Relaxed surfaces of Hf3B4 (Immm)

Miller indices refer to the conventional cell with roughly a = 3.2 Å, b = 3.5 Å, c = 14.7 Å. A slab's termination, or an adsorbate's site, needn't be the most stable one. Unless it was free, the lattice is the bulk crystal's, which may come from another functional.

A (001) slab (4 B and 3 Hf atoms), relaxed in RPBE:
7
Lattice="3.2054 0 0 0 3.5239 0 0 0 20.4047" pbc="T T F"
Hf 1.603 0 7.565
B 0 1.762 8.35
B 1.603 1.762 9.254
Hf 0 0 10.202
B 1.603 1.762 11.15
B 0 1.762 12.055
Hf 1.603 0 12.84

A (001) slab with N added as an adsorbate (16 B, 12 Hf and 1 N atoms), relaxed in RPBE with the first 16 atoms held:
29
Lattice="0 7.0477 0 -6.4109 -3.5239 0 0 0 20.4047" pbc="T T F"
Hf -4.808 0 6.315
Hf -1.603 0 6.315
Hf -4.808 3.524 6.315
Hf -1.603 3.524 6.315
B -3.205 -1.762 7.1
B -3.205 1.762 7.1
B 0 1.762 7.1
B 0 5.286 7.1
B -4.808 -1.762 8.004
B -4.808 1.762 8.004
B -1.603 1.762 8.004
B -1.603 5.286 8.004
Hf -3.205 0 8.952
Hf 0 0 8.952
Hf -3.205 3.524 8.952
Hf 0 3.524 8.952
B -4.792 -1.762 9.848
B -1.619 1.762 9.848
B -4.804 1.762 9.939
B -1.607 5.286 9.939
B 0 1.762 10.69
B -3.207 1.762 10.814
B -3.203 5.286 10.814
B 0 5.286 10.864
Hf -4.856 -0.088 11.601
Hf -1.555 0.089 11.602
Hf -1.555 3.435 11.602
Hf -4.856 3.613 11.602
N 0 1.762 12.251

A (001) slab (8 B and 6 Hf atoms), relaxed in r2SCAN:
14
Lattice="3.1804 0 0 0 3.4932 0 0 0 27.6686" pbc="T T F"
Hf 1.59 0 7.571
B 0 1.747 8.357
B 1.59 1.747 9.274
Hf 0 0 10.189
B 1.59 1.747 11.123
B 0 1.747 12.071
Hf 1.59 0 12.859
Hf 0 1.747 14.809
B 1.59 0 15.597
B 0 0 16.546
Hf 1.59 1.747 17.479
B 0 0 18.395
B 1.59 0 19.312
Hf 0 1.747 20.097

A (112) slab (20 B and 15 Hf atoms), relaxed in r2SCAN:
35
Lattice="4.7241 0 0 -0.2209 7.6776 0 0 0 25.0484" pbc="T T F"
B 1.352 1.483 7.649
Hf 3.706 2.111 7.738
B 0.071 6.077 7.922
Hf 2.358 6.933 8.108
B 0.244 0.136 8.299
Hf 1.299 4.046 8.331
B 3.7 4.868 8.583
B 3.874 0.704 9.74
Hf 1.516 1.486 10.01
B 2.582 5.364 9.999
Hf 0.229 6.253 10.344
Hf 3.879 3.333 10.549
B 2.578 7.115 10.564
B 1.505 4.092 10.806
B 1.518 7.661 11.994
Hf 4.09 0.757 12.238
B 0.437 4.636 12.237
Hf 2.804 5.517 12.524
Hf 1.738 2.599 12.811
B 0.447 6.397 12.812
B 4.09 3.372 13.054
B 4.103 6.941 14.242
Hf 1.95 0.022 14.499
B 3.03 3.918 14.485
Hf 0.655 4.78 14.704
Hf 4.313 1.87 15.038
B 3.026 5.67 15.049
B 1.954 2.652 15.308
B 1.908 6.165 16.465
B 0.861 3.219 16.749
Hf 4.309 6.987 16.717
Hf 3.25 4.1 16.941
B 0.813 4.956 17.127
Hf 2.122 1.245 17.31
B 4.476 1.872 17.399

A (114) slab (24 B and 18 Hf atoms), relaxed in r2SCAN:
42
Lattice="4.7241 0 0 1.9202 8.6912 0 0 0 25.8804" pbc="T T F"
Hf 1.29 3.375 7.578
B 4.775 5.358 7.689
B 3.702 4.062 8.067
Hf 2.352 6.123 8.083
B 5.84 8.365 8.205
Hf 1.545 0.283 8.43
B 4.751 6.92 8.484
Hf 3.905 1.988 9.369
B 2.581 4.117 9.492
B 1.514 2.679 9.899
B 3.652 7.1 10.01
Hf 4.957 4.888 10.062
B 2.573 5.655 10.501
Hf 6.018 7.768 10.478
B 5.162 2.814 11.436
Hf 1.728 0.722 11.471
B 4.098 1.398 11.911
Hf 2.803 3.594 11.954
B 1.514 5.804 12.01
Hf 3.871 6.487 12.441
B 5.165 4.364 12.466
B 3.025 1.564 13.414
Hf 6.24 8.132 13.44
B 1.953 0.124 13.871
Hf 0.663 2.335 13.927
B 4.093 4.53 13.969
B 3.029 3.115 14.444
Hf 1.739 5.207 14.409
B 0.894 0.273 15.379
Hf 4.093 6.852 15.403
Hf 3.234 1.041 15.819
B 1.735 7.519 15.871
B 1.953 3.249 15.982
B 0.886 1.811 16.389
Hf 4.286 3.94 16.512
B 5.36 7.699 17.396
Hf 1.922 5.645 17.451
B 4.271 6.254 17.676
B 4.489 1.866 17.813
Hf 3.035 8.496 17.797
B 3.415 0.571 18.191
Hf 2.177 2.553 18.303

A (017) slab (24 B and 18 Hf atoms), relaxed in r2SCAN:
42
Lattice="3.1804 0 0 1.5902 14.2441 0 0 0 25.3776" pbc="T T F"
B 3.18 11.596 7.705
Hf 1.59 13.361 7.777
B 1.59 7.219 8.224
Hf 3.18 9.096 8.232
B 1.59 11.043 8.28
Hf 1.59 4.774 8.663
B 3.18 6.658 8.775
B 1.59 0.168 9.379
Hf 3.18 2.106 9.46
B 1.59 10.06 9.885
Hf 3.18 12.03 10.094
B 1.59 13.954 10.145
Hf 1.59 7.648 10.545
B 3.18 9.558 10.667
B 1.59 3.174 11.057
Hf 3.18 5.113 11.213
B 1.59 13.035 11.746
Hf 1.59 0.753 11.814
B 3.18 2.718 11.869
Hf 1.59 10.617 12.328
B 3.18 12.545 12.544
B 1.59 6.193 12.834
Hf 3.18 8.12 13.049
B 3.18 1.776 13.509
Hf 1.59 3.74 13.564
B 3.18 5.703 13.632
Hf 1.59 13.624 14.164
B 1.59 1.32 14.321
B 1.59 9.18 14.711
Hf 3.18 11.09 14.832
B 3.18 4.784 15.233
Hf 1.59 6.707 15.284
B 3.18 8.677 15.492
Hf 3.18 2.387 15.918
B 1.59 4.325 15.998
B 1.59 12.079 16.603
Hf 3.18 13.964 16.714
B 3.18 7.694 17.097
Hf 1.59 9.642 17.145
B 3.18 11.518 17.154
Hf 3.18 5.376 17.6
B 1.59 7.142 17.673

A (116) slab (28 B and 21 Hf atoms), relaxed in r2SCAN:
49
Lattice="4.7241 0 0 -0.6628 10.1582 0 0 0 27.1826" pbc="T T F"
Hf 1.07 9.459 7.68
B 0.505 1.239 8.056
B 3.463 10.054 8.157
Hf 2.779 1.926 8.592
B 0.465 2.626 9.142
B 1.565 4.093 9.126
Hf 3.663 7.872 9.211
Hf 3.898 4.652 9.457
B 2.363 9.888 9.65
B 1.278 8.462 9.829
Hf 0.662 0.365 10.33
B 4.093 2.54 10.682
Hf 1.534 6.156 10.74
B 3.018 1.045 10.896
Hf 1.732 3.106 11.253
B 0.216 8.225 11.279
B 3.879 6.74 11.416
Hf 2.586 8.887 11.93
B 1.952 0.891 12.417
Hf 4.089 4.516 12.546
B 0.216 9.536 12.59
B 2.802 6.582 12.923
Hf 4.309 1.466 12.952
B 1.733 5.097 13.089
Hf 0.442 7.25 13.591
B 3.875 9.403 14.093
Hf 1.962 2.876 14.231
B 2.806 7.918 14.26
B 0.667 4.963 14.592
Hf 1.519 9.983 14.636
B 4.318 3.45 14.766
Hf 3.022 5.613 15.253
B 1.729 7.76 15.767
Hf 4.539 1.236 15.93
B 0.668 6.274 15.904
B 3.253 3.297 16.287
Hf 4.074 8.344 16.442
B 2.178 1.802 16.5
Hf 0.885 3.976 16.853
B 4.329 6.038 17.353
B 3.245 4.612 17.532
Hf 1.71 9.848 17.725
B 1.082 1.716 18.041
Hf 1.945 6.628 17.971
B 4.706 0.249 18.057
Hf 3.492 2.415 18.591
B 2.145 4.446 19.025
B 1.042 3.102 19.127
Hf -0.186 5.041 19.503

A (015) slab (20 B and 15 Hf atoms), relaxed in r2SCAN:
35
Lattice="3.1804 0 0 1.5902 11.3877 0 0 0 24.803" pbc="T T F"
Hf 1.59 3.782 7.73
B 1.59 6.254 7.682
B 3.18 10.61 7.809
Hf 3.18 8.093 7.945
Hf 3.18 1.044 8.042
B 3.18 5.622 8.161
B 1.59 10.013 8.288
B 1.59 8.809 9.72
B 1.59 1.868 9.826
Hf 1.59 6.334 10.043
Hf 3.18 10.754 10.214
Hf 3.18 3.736 10.304
B 3.18 8.207 10.427
B 3.18 1.272 10.547
B 3.18 0.095 11.994
B 1.59 4.532 12.099
Hf 1.59 8.995 12.217
Hf 1.59 2.007 12.402
Hf 3.18 6.406 12.586
B 3.18 10.869 12.704
B 3.18 3.918 12.809
B 3.18 2.741 14.256
B 1.59 7.194 14.376
Hf 3.18 0.277 14.499
Hf 1.59 4.647 14.589
Hf 3.18 9.067 14.76
B 1.59 2.146 14.977
B 3.18 6.592 15.083
B 3.18 5.387 16.515
B 1.59 9.779 16.642
Hf 3.18 2.969 16.761
Hf 1.59 7.308 16.858
B 1.59 4.791 16.994
Hf 1.59 0.231 17.073
B 3.18 9.147 17.121

A (129) slab (40 B and 30 Hf atoms), relaxed in r2SCAN:
70
Lattice="7.2569 0 0 1.6593 10.0437 0 0 0 25.362" pbc="T T F"
Hf 8.619 9.271 7.571
B 4.83 0.327 7.733
B 6.116 1.406 7.792
Hf 3.923 2.631 7.788
Hf 8.186 6.077 7.839
B 1.803 3.845 7.95
B 3.084 4.966 8.035
Hf 5.885 8.2 8.528
B 3.335 0.447 8.663
B 3.613 9.334 8.703
Hf 1.122 1.622 8.79
B 6.14 2.821 8.817
B 7.574 4.023 8.907
Hf 5.361 5.121 8.881
Hf 3.11 7.123 9.646
B 8.109 8.238 9.701
B 2.235 9.442 9.849
Hf 5.6 0.578 10.014
B 3.364 1.78 10.002
B 4.748 3.001 10.09
Hf 2.522 4.1 10.182
Hf 7.536 6.069 10.807
B 5.308 7.193 10.811
B 6.695 8.385 10.914
Hf 4.472 9.578 11.023
B 0.57 0.735 11.097
B 1.958 1.931 11.177
Hf 6.991 3.076 11.168
Hf 4.772 5.015 11.927
B 2.534 6.138 11.937
B 3.919 7.34 12.033
Hf 1.684 8.531 12.135
B 6.705 9.714 12.228
B 6.444 0.898 12.324
Hf 4.202 2.014 12.312
Hf 1.971 3.965 13.05
B 6.985 5.081 13.038
B 1.128 6.308 13.134
Hf 6.149 7.491 13.227
B 3.913 8.683 13.329
Hf 1.401 0.963 13.435
B 5.298 9.885 13.425
Hf 6.439 2.902 14.194
B 4.215 4.048 14.185
B 5.603 5.244 14.265
Hf 3.36 6.445 14.339
B 8.394 7.637 14.448
B 2.525 8.829 14.551
Hf 7.553 9.953 14.555
Hf 3.651 1.879 15.18
B 1.425 2.978 15.272
Hf 7.83 5.4 15.348
B 2.809 4.199 15.36
B 5.597 6.581 15.513
B 6.98 7.784 15.661
Hf 4.722 8.899 15.716
Hf 0.811 0.858 16.481
B 5.856 1.956 16.455
B 7.289 3.158 16.545
Hf 5.05 4.357 16.572
B 2.838 5.532 16.699
B 4.219 6.688 16.658
Hf 1.947 7.822 16.834
B 3.089 1.013 17.327
B 4.37 2.134 17.412
Hf 6.903 9.945 17.523
Hf 2.25 3.348 17.574
B 7.314 4.572 17.57
B 1.343 5.652 17.629
Hf 6.47 6.752 17.791

A (016) slab (44 B and 33 Hf atoms), relaxed in r2SCAN:
77
Lattice="3.1804 0 0 0 25.5528 0 0 0 26.0587" pbc="T T F"
B 1.59 22.566 7.742
Hf 0 24.32 7.929
B 0 18.179 7.978
Hf 1.59 20.037 8.102
Hf 0 15.71 8.231
B 0 21.977 8.282
B 1.59 17.582 8.502
B 0 11.164 8.676
Hf 1.59 13.004 8.762
B 1.59 6.8 8.893
Hf 0 8.67 9.019
Hf 1.59 4.338 9.174
B 1.59 10.61 9.198
B 0 6.21 9.403
B 1.59 25.253 9.598
Hf 0 1.623 9.799
B 0 20.888 9.818
Hf 1.59 22.832 10.154
Hf 0 18.446 10.325
B 0 24.744 10.331
B 0 13.973 10.472
B 1.59 20.335 10.567
B 1.59 9.525 10.726
Hf 1.59 15.876 10.799
Hf 0 11.511 11.062
Hf 1.59 7.074 11.239
B 1.59 13.44 11.24
B 1.59 2.581 11.462
B 0 8.981 11.479
Hf 0 4.505 11.74
B 0 23.721 11.868
Hf 1.59 0.121 12.062
B 0 2.074 12.241
Hf 0 21.272 12.296
B 0 16.821 12.523
B 1.59 23.18 12.633
B 1.59 12.386 12.777
Hf 1.59 18.728 12.86
Hf 0 14.326 13.029
Hf 1.59 9.925 13.199
B 1.59 16.266 13.282
B 1.59 5.472 13.426
B 0 11.832 13.536
B 0 1.026 13.817
Hf 0 7.38 13.763
Hf 1.59 2.979 13.997
B 0 4.932 14.19
Hf 0 24.147 14.319
B 1.59 0.518 14.597
B 0 19.671 14.58
B 1.59 15.212 14.819
Hf 1.59 21.578 14.819
Hf 0 17.141 14.997
Hf 1.59 12.777 15.26
B 1.59 19.127 15.333
B 1.59 8.317 15.491
B 0 14.679 15.587
B 0 3.908 15.728
Hf 0 10.206 15.733
Hf 1.59 5.82 15.905
B 0 7.765 16.241
Hf 0 1.476 16.26
B 1.59 3.399 16.461
B 0 22.442 16.656
B 1.59 18.042 16.86
Hf 1.59 24.314 16.885
Hf 0 19.982 17.04
B 1.59 21.853 17.166
Hf 1.59 15.648 17.296
B 0 17.488 17.383
B 1.59 11.071 17.557
B 0 6.675 17.777
Hf 0 12.942 17.828
Hf 1.59 8.615 17.957
Hf 0 4.332 18.13
B 0 10.473 18.081
B 1.59 6.086 18.317

A (127) slab (36 B and 27 Hf atoms), relaxed in r2SCAN:
63
Lattice="7.2569 0 0 -1.1284 9.0623 0 0 0 25.412" pbc="T T F"
Hf 1.531 2.443 7.574
B 3.635 1.371 7.829
B 2.35 0.254 7.89
Hf 3.348 8.107 7.891
Hf 6.352 4.683 8.035
B 5.537 6.901 8.044
B 4.25 5.81 8.118
Hf 5.913 1.68 8.654
B 0.86 0.564 8.801
B 5.557 8.429 8.883
B 2.764 6.046 9.019
Hf 0.552 7.219 8.997
B 1.372 4.869 9.121
Hf 3.656 3.741 9.219
Hf 3.078 0.804 10.086
B 4.176 8.76 10.126
B 2.785 7.531 10.187
B 5.864 3.939 10.33
B -0.001 5.135 10.305
Hf 5.024 6.347 10.348
Hf 0.852 2.838 10.463
Hf -0.839 8.965 11.185
B 1.381 7.825 11.329
B -0.002 6.627 11.386
B 4.468 4.241 11.538
Hf 2.234 5.43 11.467
B 3.085 3.039 11.59
Hf 5.325 1.923 11.719
Hf 3.629 8.058 12.457
B 5.869 6.949 12.598
Hf -0.553 4.536 12.706
B 4.471 5.724 12.655
B 0.282 2.123 12.814
B 1.68 3.349 12.757
Hf 2.522 1.015 12.955
Hf 0.826 7.149 13.693
B 3.065 6.034 13.822
Hf 3.917 3.643 13.945
B 1.682 4.831 13.874
B 6.152 2.445 14.026
B 4.769 1.248 14.083
Hf 6.99 0.107 14.227
Hf 5.299 6.234 14.949
Hf 1.127 2.725 15.064
B 6.152 3.938 15.107
B 0.287 5.134 15.082
B 3.366 1.542 15.225
B 1.974 0.312 15.285
Hf 3.072 8.269 15.326
Hf 2.495 5.332 16.193
B 4.779 4.204 16.291
Hf 5.598 1.854 16.415
B 3.386 3.027 16.393
B 0.593 0.644 16.529
B 5.29 8.508 16.611
Hf 0.238 7.393 16.758
B 1.901 3.262 17.294
B 0.614 2.171 17.368
Hf -0.202 4.39 17.377
Hf 2.803 0.966 17.521
B 3.801 8.818 17.522
B 2.516 7.701 17.583
Hf 4.62 6.63 17.838

A (1 2 11) slab (44 B and 33 Hf atoms), relaxed in r2SCAN:
77
Lattice="7.2569 0 0 -2.8099 11.1496 0 0 0 26.0726" pbc="T T F"
Hf 1.363 8.422 7.667
B -0.757 9.475 7.845
B 0.532 10.559 8.025
Hf 1.139 0.642 8.136
B 6.274 1.817 8.395
Hf 5.416 4.032 8.477
Hf -1.405 7.288 8.529
B 0.302 2.927 8.576
B 3.598 8.398 8.702
B -2.256 9.532 8.805
Hf 2.781 10.701 9.044
B 3.35 0.734 9.162
B 4.783 1.92 9.36
Hf 2.567 3.029 9.453
Hf 3.126 6.134 9.463
B 0.841 7.275 9.688
B 2.226 8.414 9.904
Hf -0.001 9.554 10.168
B -2.236 10.74 10.261
Hf 0.307 4.945 10.416
B 1.959 0.802 10.46
Hf -0.265 1.891 10.645
B 5.326 6.077 10.624
B -0.555 7.25 10.857
Hf 4.464 8.414 11.068
B 2.235 9.611 11.265
Hf 4.75 3.794 11.447
B 3.616 10.79 11.45
Hf 4.201 0.776 11.538
B 2.521 4.908 11.583
B 3.917 6.082 11.83
Hf 1.689 7.264 12.058
B -0.555 8.439 12.284
Hf 1.982 2.629 12.471
B 0.846 9.647 12.501
B -0.256 3.746 12.583
Hf -1.398 10.758 12.584
B 1.127 4.936 12.803
Hf -1.106 6.113 13.036
B 3.917 7.29 13.27
Hf 6.442 1.468 13.489
B -1.957 8.48 13.49
B 4.199 2.579 13.571
Hf 3.062 9.597 13.602
B 5.599 3.787 13.788
Hf 3.356 4.962 14.015
B 1.127 6.144 14.242
Hf 3.653 0.301 14.535
B 2.523 7.318 14.49
B 1.428 1.437 14.623
Hf 0.294 8.433 14.626
B 2.809 2.615 14.807
Hf 0.58 3.812 15.005
B 5.6 4.976 15.216
B -0.282 6.149 15.448
Hf -1.947 10.335 15.427
B 5.895 0.274 15.612
Hf 4.738 7.281 15.657
B 0.024 1.486 15.812
Hf 5.045 2.672 15.905
B 2.818 3.812 16.168
B 4.204 4.951 16.384
Hf 1.919 6.092 16.61
Hf 2.478 9.197 16.619
B 0.262 10.306 16.713
B 4.504 0.342 16.91
Hf 2.264 1.525 17.028
B 0.044 2.694 17.268
B 1.446 3.828 17.371
Hf -0.808 4.938 17.543
B 4.743 9.299 17.497
Hf -0.372 8.194 17.596
B -1.23 10.409 17.677
Hf 6.715 0.434 17.937
B 4.513 1.667 18.048
B 5.801 2.751 18.227
Hf 3.681 3.804 18.405

A (011) slab (32 B and 24 Hf atoms), relaxed in r2SCAN:
56
Lattice="3.1804 0 0 0 15.0287 0 0 0 28.5901" pbc="T T F"
Hf 0 0.004 7.667
Hf 1.59 12.48 8.133
Hf 0 4.965 8.24
B 0 2.152 8.845
B 1.59 1.338 8.964
B 1.59 9.628 8.972
B 0 8.778 9.081
B 1.59 14.547 9.43
B 0 7.035 9.452
B 1.59 6.122 9.624
B 0 13.616 9.635
Hf 1.59 3.434 10.224
Hf 0 10.922 10.194
Hf 0 0.804 10.931
Hf 1.59 8.305 10.955
Hf 0 5.712 11.521
Hf 1.59 13.224 11.53
B 0 3.033 12.158
B 1.59 10.552 12.161
B 1.59 2.113 12.378
B 0 9.633 12.379
B 1.59 0.319 12.826
B 0 7.843 12.835
B 1.59 6.915 13.04
B 0 14.424 13.032
Hf 1.59 4.236 13.659
Hf 0 11.748 13.657
Hf 0 1.62 14.284
Hf 1.59 9.142 14.306
Hf 0 6.526 14.931
Hf 1.59 14.043 14.933
B 0 3.847 15.55
B 1.59 11.367 15.558
B 1.59 2.919 15.755
B 0 10.444 15.764
B 1.59 1.129 16.211
B 0 8.649 16.212
B 0 0.21 16.429
B 1.59 7.729 16.432
Hf 1.59 5.05 17.069
Hf 0 12.567 17.06
Hf 0 2.457 17.635
Hf 1.59 9.958 17.659
Hf 0 7.328 18.366
Hf 1.59 14.869 18.396
B 0 4.64 18.966
B 1.59 12.174 18.955
B 1.59 3.727 19.138
B 0 11.243 19.16
B 1.59 1.984 19.509
B 0 1.134 19.618
B 0 9.424 19.626
B 1.59 8.61 19.745
Hf 1.59 5.797 20.351
Hf 0 13.311 20.457
Hf 1.59 10.759 20.923

A (101) slab (16 B and 12 Hf atoms), relaxed in r2SCAN with the first 10 atoms held:
28
Lattice="3.4932 0 0 -1.7466 7.4795 0 0 0 26.8441" pbc="T T F"
B 1.747 1.15 11.402
Hf 1.747 3.846 11.989
B 0 5.569 12.364
B 0 7.361 12.754
Hf 0 1.605 13.129
B 0 4.301 13.715
Hf 1.747 6.127 14.113
B 1.747 0.474 14.51
Hf 1.747 3.17 15.097
B 0 4.893 15.472
B 0 5.88 7.644
Hf 0 0.092 7.861
B 1.747 1.789 8.453
Hf 1.747 4.554 8.638
B 0 6.276 9.311
B 1.747 0.566 9.704
Hf 0 2.299 10.009
B 0 4.968 10.546
Hf 1.747 6.786 11.012
B 0 6.707 15.848
Hf 0 0.951 16.315
B 0 3.588 16.806
Hf 1.747 5.436 17.189
B 0 7.265 17.591
Hf 1.747 2.557 18.368
B 0 4.271 18.451
B 0 5.964 18.823
Hf 1.747 7.446 19.393

A (013) slab (32 B and 24 Hf atoms), relaxed in r2SCAN:
56
Lattice="3.1804 0 0 0 17.9855 0 0 0 26.3558" pbc="T T F"
Hf 0 0.094 7.667
B 0 2.479 8.037
B 1.59 11.421 8.152
B 1.59 1.807 8.414
B 0 10.73 8.535
Hf 1.59 4.2 8.712
Hf 0 13.088 8.714
Hf 0 6.914 9.016
Hf 1.59 15.834 9.018
B 1.59 0.29 9.487
B 0 9.263 9.518
B 0 17.486 10.009
B 1.59 8.472 10.051
Hf 0 2.044 10.412
Hf 1.59 11.014 10.467
B 0 4.563 10.637
B 1.59 13.528 10.673
B 1.59 3.812 11.2
B 0 12.784 11.227
Hf 1.59 6.255 11.54
Hf 0 15.236 11.563
Hf 0 8.837 11.91
Hf 1.59 17.835 11.928
B 1.59 2.316 12.329
B 0 11.295 12.354
B 0 1.54 12.867
B 1.59 10.523 12.903
Hf 0 4.074 13.159
Hf 1.59 13.06 13.197
B 0 6.612 13.452
B 1.59 15.594 13.489
B 1.59 5.84 14.002
B 0 14.818 14.027
Hf 1.59 8.297 14.446
Hf 0 17.285 14.428
Hf 1.59 1.898 14.793
Hf 0 10.879 14.816
B 1.59 4.35 15.129
B 0 13.322 15.156
B 0 3.606 15.683
B 1.59 12.571 15.719
Hf 0 6.12 15.889
Hf 1.59 15.09 15.944
B 0 8.662 16.305
B 1.59 17.633 16.347
B 1.59 7.871 16.838
B 0 16.844 16.869
Hf 0 1.3 17.337
Hf 1.59 10.22 17.339
Hf 1.59 4.046 17.641
Hf 0 12.934 17.644
B 1.59 6.405 17.82
B 0 15.327 17.942
B 0 5.713 18.203
B 1.59 14.655 18.319
Hf 1.59 17.04 18.689

A (100) slab (28 B and 21 Hf atoms), relaxed in r2SCAN:
49
Lattice="3.4932 0 0 0 14.6171 0 0 0 24.5412" pbc="T T F"
Hf 1.747 4.742 7.403
Hf 1.747 9.875 7.403
Hf 0 0 7.457
B 1.747 1.809 7.616
B 0 6.411 7.602
B 0 8.206 7.602
B 1.747 12.808 7.616
Hf 0 2.706 9.028
Hf 0 11.911 9.028
B 1.747 0.907 9.116
B 0 5.413 9.092
Hf 1.747 7.309 9.078
B 0 9.204 9.092
B 1.747 13.71 9.116
Hf 0 0 10.695
B 1.747 1.872 10.676
Hf 1.747 4.624 10.671
B 0 6.38 10.691
B 0 8.237 10.691
Hf 1.747 9.993 10.671
B 1.747 12.745 10.676
B 1.747 0.93 12.271
Hf 0 2.686 12.271
B 0 5.446 12.271
Hf 1.747 7.309 12.271
B 0 9.171 12.271
Hf 0 11.932 12.271
B 1.747 13.687 12.271
Hf 0 0 13.846
B 1.747 1.872 13.866
Hf 1.747 4.624 13.87
B 0 6.38 13.85
B 0 8.237 13.85
Hf 1.747 9.993 13.87
B 1.747 12.745 13.866
B 1.747 0.907 15.425
B 0 5.413 15.449
B 0 9.204 15.449
B 1.747 13.71 15.425
Hf 0 2.706 15.513
Hf 1.747 7.309 15.463
Hf 0 11.911 15.513
B 1.747 1.809 16.925
B 0 6.411 16.94
B 0 8.206 16.94
B 1.747 12.808 16.925
Hf 0 0 17.084
Hf 1.747 4.742 17.138
Hf 1.747 9.875 17.138

A (012) slab (28 B and 21 Hf atoms), relaxed in r2SCAN:
49
Lattice="3.1804 0 0 0 16.2009 0 0 0 26.0669" pbc="T T F"
B 1.59 11.095 7.806
Hf 0 6.499 8.011
B 0 10.354 8.07
Hf 0 1.621 8.421
Hf 0 12.646 8.639
B 0 8.736 8.79
B 0 3.944 9.167
B 1.59 7.877 9.162
Hf 1.59 15.358 9.363
B 1.59 3.161 9.464
Hf 1.59 10.308 10.018
B 1.59 1.485 10.259
Hf 1.59 5.451 10.294
B 0 0.616 10.625
B 1.59 12.74 10.639
Hf 0 7.922 11.1
B 0 11.923 11.062
Hf 0 3.032 11.485
Hf 0 14.296 11.765
B 0 10.266 11.937
B 0 5.463 12.251
B 1.59 9.413 12.344
Hf 1.59 0.588 12.57
B 1.59 4.596 12.634
Hf 1.59 11.866 13.033
B 1.59 2.936 13.433
Hf 1.59 6.944 13.496
B 1.59 14.319 13.723
B 0 2.069 13.816
B 0 13.467 14.13
Hf 0 9.437 14.302
Hf 0 4.5 14.582
B 0 11.81 15.005
Hf 0 15.811 14.967
B 0 6.916 15.441
B 1.59 10.993 15.428
Hf 1.59 2.081 15.773
B 1.59 6.047 15.808
Hf 1.59 13.425 16.049
B 1.59 4.371 16.603
Hf 1.59 8.375 16.704
B 0 3.588 16.9
B 1.59 15.856 16.905
B 0 14.997 17.277
Hf 0 11.086 17.428
Hf 0 5.911 17.646
B 0 13.378 17.997
Hf 0 1.032 18.056
B 1.59 12.638 18.261

A (011) slab (16 B and 12 Hf atoms), relaxed in r2SCAN with the first 12 atoms held:
28
Lattice="3.1804 0 0 1.5902 7.5143 0 0 0 27.9671" pbc="T T F"
Hf 3.18 5.72 11.52
B 3.18 3.036 12.162
B 1.59 2.11 12.383
B 1.59 0.326 12.809
B 1.59 6.915 13.031
Hf 1.59 4.231 13.672
Hf 3.18 1.624 14.295
Hf 3.18 6.532 14.918
B 3.18 3.848 15.559
B 1.59 2.922 15.781
B 1.59 1.138 16.207
B 3.18 0.212 16.428
Hf 0 0 7.664
Hf 3.18 4.956 8.135
B 3.18 2.165 8.848
B 1.59 1.335 8.962
B 3.18 7.043 9.429
B 1.59 6.11 9.632
Hf 1.59 3.438 10.228
Hf 3.18 0.81 10.926
Hf 1.59 5.053 17.073
Hf 3.18 2.459 17.642
Hf 3.18 7.356 18.399
B 3.18 4.648 18.977
B 1.59 3.735 19.155
B 1.59 1.981 19.525
B 3.18 1.15 19.637
Hf 1.59 5.786 20.375

A (014) slab (36 B and 27 Hf atoms), relaxed in r2SCAN with the first 24 atoms held:
63
Lattice="3.1804 0 0 0 20.2212 0 0 0 26.4206" pbc="T T F"
B 0 4.684 11.345
Hf 0 7.241 11.316
B 0 9.799 11.288
B 1.59 9.111 11.945
Hf 0 14.208 11.906
Hf 1.59 11.592 11.99
B 0 16.689 11.95
B 1.59 0.895 12.55
B 1.59 16.001 12.608
Hf 1.59 18.559 12.579
B 0 0.207 13.208
Hf 1.59 5.304 13.168
B 1.59 7.785 13.213
Hf 0 2.689 13.252
Hf 0 9.655 13.842
B 0 12.213 13.813
B 0 7.097 13.87
Hf 0 16.622 14.431
B 1.59 11.525 14.47
Hf 1.59 14.006 14.515
B 0 19.103 14.475
Hf 1.59 0.751 15.104
B 1.59 3.309 15.075
B 1.59 18.415 15.133
Hf 1.59 13.856 7.679
B 1.59 16.283 7.693
Hf 1.59 0.605 8.127
Hf 0 18.085 8.145
B 0 15.662 8.157
B 1.59 3.05 8.368
B 0 2.368 8.789
Hf 0 4.845 8.828
B 0 7.363 8.94
B 1.59 6.711 9.372
Hf 1.59 9.136 9.381
Hf 0 11.83 9.38
B 0 14.315 9.445
B 1.59 18.699 9.996
B 1.59 13.614 10.073
Hf 1.59 16.174 10.109
Hf 0 0.282 10.693
Hf 1.59 2.884 10.72
B 1.59 5.366 10.673
B 0 18.034 10.658
Hf 0 5.116 15.704
Hf 1.59 7.723 15.733
B 0 2.631 15.75
B 1.59 10.191 15.758
Hf 0 12.057 16.282
B 0 14.628 16.324
B 0 9.529 16.407
B 1.59 13.919 16.958
Hf 0 19.062 17.017
B 0 1.279 17.066
Hf 1.59 16.341 17.053
B 1.59 0.631 17.485
Hf 1.59 3.151 17.588
B 1.59 5.638 17.652
B 0 4.959 18.057
B 1.59 12.582 18.139
Hf 0 7.412 18.305
Hf 1.59 10.202 18.272
B 0 11.945 18.614

A (010) slab (24 B and 18 Hf atoms), relaxed in r2SCAN:
42
Lattice="3.1804 0 0 0 14.6171 0 0 0 23.733" pbc="T T F"
Hf 1.59 2.659 7.497
Hf 1.59 11.958 7.497
Hf 0 0 7.58
B 0 6.406 7.62
B 0 8.211 7.62
B 1.59 5.543 7.697
B 1.59 9.074 7.697
B 1.59 0.93 9.232
B 0 1.885 9.231
Hf 0 4.598 9.199
Hf 0 10.019 9.199
B 0 12.732 9.231
B 1.59 13.687 9.232
Hf 1.59 7.309 9.303
Hf 0 0 10.965
Hf 1.59 2.677 10.992
B 1.59 5.438 11.005
B 0 6.377 11.013
B 0 8.241 11.013
B 1.59 9.179 11.005
Hf 1.59 11.94 10.992
B 1.59 0.932 12.72
B 0 1.87 12.728
Hf 0 4.631 12.741
Hf 0 9.986 12.741
B 0 12.747 12.728
B 1.59 13.685 12.72
Hf 1.59 7.309 12.768
Hf 0 0 14.43
Hf 1.59 2.711 14.534
B 1.59 5.423 14.502
B 0 6.379 14.501
B 0 8.238 14.501
B 1.59 9.194 14.502
Hf 1.59 11.906 14.534
B 0 1.766 16.036
B 0 12.851 16.036
B 1.59 0.903 16.113
B 1.59 13.714 16.113
Hf 0 4.649 16.236
Hf 1.59 7.309 16.153
Hf 0 9.968 16.236
